Relaxed structures from a DFT study of 2,2,6,6-tetramethyl-3,5-heptanedione (enol) adsorbed on 4H-SiC(0001), with one OH on each top Si atom

They can include metastable forms and reference structures, such as a clean host or a free molecule. Learned potentials proposed many of the starting structures, and made any amorphous part.

A slab (C99H64O24Si88), relaxed in r2SCAN+rVV10 with the first 66 atoms held:
275
Lattice="14.0911 0 0 -4.026 12.7843 0 0 0 35" pbc="T T F"
H 0 0 5
H 3.02 0.581 5
H 6.039 1.162 5
H 9.059 1.743 5
H 12.078 2.324 5
H 1.007 2.905 5
H 4.026 3.486 5
H 7.046 4.067 5
H 10.065 4.649 5
H -1.006 5.23 5
H 2.013 5.811 5
H 5.033 6.392 5
H 8.052 6.973 5
H 11.072 7.554 5
H 0 8.135 5
H 3.02 8.716 5
H 6.039 9.297 5
H 9.059 9.879 5
H -2.013 10.46 5
H 1.007 11.041 5
H 4.026 11.622 5
H 7.046 12.203 5
C 0 0 6.098
C 3.019 0.581 6.098
C 6.039 1.162 6.098
C 9.059 1.743 6.098
C 12.078 2.324 6.098
C 1.006 2.906 6.098
C 4.026 3.487 6.098
C 7.045 4.068 6.098
C 10.065 4.649 6.098
C -1.006 5.23 6.098
C 2.013 5.811 6.098
C 5.032 6.392 6.098
C 8.052 6.973 6.098
C 11.072 7.554 6.098
C 0 8.136 6.098
C 3.019 8.717 6.098
C 6.039 9.298 6.098
C 9.059 9.879 6.098
C -2.013 10.46 6.098
C 1.006 11.041 6.098
C 4.026 11.622 6.098
C 7.045 12.203 6.098
Si 9.394 0 6.729
Si 12.414 0.581 6.729
Si 1.342 1.162 6.729
Si 4.362 1.743 6.729
Si 7.381 2.324 6.729
Si 10.4 2.906 6.729
Si -0.671 3.487 6.729
Si 2.349 4.068 6.729
Si 5.368 4.649 6.729
Si 8.387 5.23 6.729
Si 11.407 5.811 6.729
Si 0.336 6.392 6.729
Si 3.355 6.973 6.729
Si 6.375 7.554 6.729
Si 9.394 8.136 6.729
Si -1.677 8.717 6.729
Si 1.342 9.298 6.729
Si 4.362 9.879 6.729
Si 7.381 10.46 6.729
Si 10.4 11.041 6.729
Si -0.671 11.622 6.729
Si 2.349 12.203 6.729
C 9.395 -0.001 8.617
C 12.412 0.582 8.617
C 1.343 1.161 8.617
C 4.361 1.744 8.617
C 7.381 2.324 8.617
C 10.4 2.907 8.616
C -0.67 3.486 8.617
C 2.348 4.069 8.617
C 5.369 4.648 8.617
C 8.386 5.231 8.617
C 11.408 5.81 8.617
C 0.335 6.393 8.617
C 3.356 6.972 8.617
C 6.374 7.556 8.617
C 9.394 8.135 8.617
C -1.678 8.717 8.616
C 1.342 9.297 8.616
C 4.361 9.88 8.617
C 7.381 10.459 8.617
C 10.399 11.042 8.617
C -0.67 11.621 8.617
C 2.349 12.204 8.617
Si 14.089 0.001 9.245
Si 3.02 0.58 9.245
Si 6.038 1.163 9.245
Si 9.059 1.742 9.245
Si 12.077 2.325 9.245
Si 1.007 2.904 9.245
Si 4.025 3.488 9.245
Si 7.046 4.067 9.246
Si 10.064 4.65 9.245
Si -1.006 5.229 9.245
Si 2.012 5.812 9.245
Si 5.033 6.391 9.246
Si 8.05 6.975 9.247
Si 11.072 7.553 9.245
Si -0.001 8.136 9.245
Si 3.02 8.715 9.245
Si 6.038 9.299 9.248
Si 9.059 9.877 9.246
Si -2.014 10.461 9.245
Si 1.007 11.04 9.245
Si 4.026 11.623 9.248
Si 7.045 12.201 9.247
C 14.088 0.003 11.128
C 3.023 0.578 11.128
C 6.037 1.165 11.128
C 9.062 1.741 11.127
C 12.076 2.328 11.127
C 1.01 2.902 11.128
C 4.024 3.489 11.128
C 7.048 4.065 11.129
C 10.063 4.652 11.128
C -1.003 5.226 11.128
C 2.01 5.814 11.128
C 5.036 6.389 11.129
C 8.049 6.977 11.13
C 11.075 7.551 11.128
C -0.003 8.138 11.127
C 3.022 8.713 11.127
C 6.037 9.301 11.132
C 9.061 9.875 11.13
C -2.015 10.463 11.127
C 1.01 11.038 11.128
C 4.026 11.624 11.132
C 7.047 12.199 11.131
Si 7.713 0.586 11.762
Si 10.74 1.158 11.763
Si -0.34 1.748 11.762
Si 2.688 2.319 11.763
Si 5.7 2.91 11.763
Si 8.727 3.482 11.763
Si 11.739 4.072 11.763
Si 0.675 4.643 11.763
Si 3.686 5.234 11.763
Si 6.714 5.807 11.766
Si 9.726 6.396 11.764
Si -1.338 6.968 11.763
Si 1.673 7.558 11.762
Si 4.7 8.131 11.764
Si 7.711 8.721 11.769
Si 10.741 9.293 11.763
Si -0.339 9.883 11.762
Si 2.688 10.454 11.763
Si 5.701 11.043 11.774
Si 8.726 11.617 11.765
Si -2.352 12.207 11.762
Si 0.676 12.779 11.763
C 7.702 0.591 13.652
C 10.742 1.148 13.651
C -0.35 1.752 13.652
C 2.69 2.307 13.655
C 5.689 2.914 13.655
C 8.729 3.472 13.655
C 11.729 4.076 13.654
C 0.677 4.631 13.655
C 3.675 5.237 13.654
C 6.716 5.796 13.659
C 9.716 6.4 13.654
C -1.335 6.957 13.655
C 1.662 7.561 13.653
C 4.702 8.12 13.651
C 7.703 8.724 13.662
C 10.745 9.281 13.653
C -0.349 9.886 13.653
C 2.69 10.441 13.654
C 5.692 11.046 13.674
C 8.729 11.605 13.655
C -2.362 12.211 13.653
C 0.678 12.768 13.656
Si 14.069 0.005 14.256
Si 3.023 0.558 14.263
Si 6.019 1.169 14.263
Si 9.063 1.722 14.26
Si 12.056 2.331 14.263
Si 1.01 2.882 14.263
Si 4.004 3.493 14.263
Si 7.048 4.046 14.265
Si 10.045 4.655 14.263
Si -1.003 5.207 14.263
Si 1.991 5.817 14.262
Si 5.033 6.371 14.263
Si 8.034 6.978 14.269
Si 11.075 7.532 14.264
Si -0.021 8.141 14.263
Si 3.024 8.691 14.262
Si 6.019 9.297 14.286
Si 9.064 9.857 14.262
Si -2.033 10.465 14.262
Si 1.011 11.017 14.263
Si 4.003 11.629 14.261
Si 7.051 12.186 14.277
O 13.943 0.001 15.903
O 3.001 0.435 15.914
O 5.896 1.169 15.914
O 9.037 1.601 15.911
O 11.937 2.33 15.914
O 0.986 2.757 15.914
O 3.878 3.486 15.913
O 7.021 3.915 15.914
O 9.923 4.645 15.913
O -1.028 5.082 15.913
O 1.863 5.81 15.912
O 4.994 6.234 15.912
O 7.922 6.956 15.918
O 11.043 7.405 15.912
O -0.144 8.135 15.912
O 3.001 8.564 15.912
O 5.842 9.182 15.914
O 9.039 9.727 15.907
O -2.151 10.457 15.911
O 0.987 10.892 15.914
O 3.846 11.644 15.906
O 7.039 12.116 15.921
H 3.85 0.678 16.316
H 0.213 0.806 16.307
H 9.893 1.824 16.312
H 6.246 1.982 16.31
H 1.835 2.998 16.317
H 12.283 3.146 16.309
H 7.864 4.167 16.323
H 4.238 4.293 16.315
H -0.182 5.329 16.318
H 10.279 5.453 16.317
H 5.815 6.533 16.333
H 2.223 6.617 16.315
H -2.213 7.672 16.328
H 8.316 7.738 16.335
H 3.871 8.745 16.305
H 0.219 8.94 16.316
H 9.857 10.027 16.337
H 1.841 11.125 16.313
H -1.774 11.253 16.316
H 7.896 12.337 16.318
H 4.182 12.463 16.301
H 6.344 9.723 16.551
H 4.46 10.355 17.783
H 9.233 0.024 18.124
H -2.81 12.543 18.139
H 8.588 10.305 18.206
O 7.076 10.145 18.279
O 9.473 10.709 18.527
H 0.208 1.139 18.607
C 4.434 10.197 18.859
C 0.899 0.377 18.977
H 4.736 9.168 19.066
H 3.404 10.331 19.196
C 6.792 10.975 19.178
C 4.96 12.628 19.172
H 3.887 12.78 19.309
H 1.775 0.885 19.387
C 9.136 11.571 19.463
C 5.337 11.193 19.581
H 9.515 0.587 19.772
H -2.433 10.629 19.769
C 7.818 11.737 19.816
C -3.786 12.31 20.074
C -2.776 11.268 20.582
H 7.558 12.447 20.583
H 13.21 1.205 20.896
H -1.913 11.78 21.011
C 5.18 11.021 21.098
C 13.901 0.428 21.228
H 5.46 10.012 21.408
H -3.219 10.636 21.355
H 4.135 11.182 21.372
H 0.689 0.923 21.642
H 5.787 11.732 21.661
H 9.4 12.643 22.03
